Relaxed crystal structures

Ga2Hf5N3 (R-3m), relaxed in r2SCAN:
{"group": "R-3m", "cell": {"a": 3.19, "c": 49.683}, "sites": [["Ga", "6c", 0, 0, 0.0967], ["Hf", "3a", 0, 0, 0], ["Hf", "6c", 0, 0, 0.1922], ["Hf", "6c", 0, 0, 0.2806], ["N", "3b", 0, 0, 0.5], ["N", "6c", 0, 0, 0.3591]]}

YHf3N4 (R-3m), relaxed in PBEsol:
{"group": "R-3m", "cell": {"a": 3.229, "c": 31.87}, "sites": [["Y", "3a", 0, 0, 0], ["Hf", "3b", 0, 0, 0.5], ["Hf", "6c", 0, 0, 0.2478], ["N", "6c", 0, 0, 0.1262], ["N", "6c", 0, 0, 0.3805]]}

MgHf2N3 (C2/m), relaxed in r2SCAN:
{"group": "C2/m", "cell": {"a": 5.488, "b": 9.504, "c": 5.487, "beta": 109.4}, "sites": [["Hf", "2a", 0, 0, 0], ["Mg", "4g", 0, 0.3337, 0], ["Hf", "4h", 0, 0.1697, 0.5], ["Hf", "2d", 0, 0.5, 0.5], ["N", "4i", 0.2461, 0, 0.746], ["N", "8j", 0.2494, 0.1658, 0.2513]]}
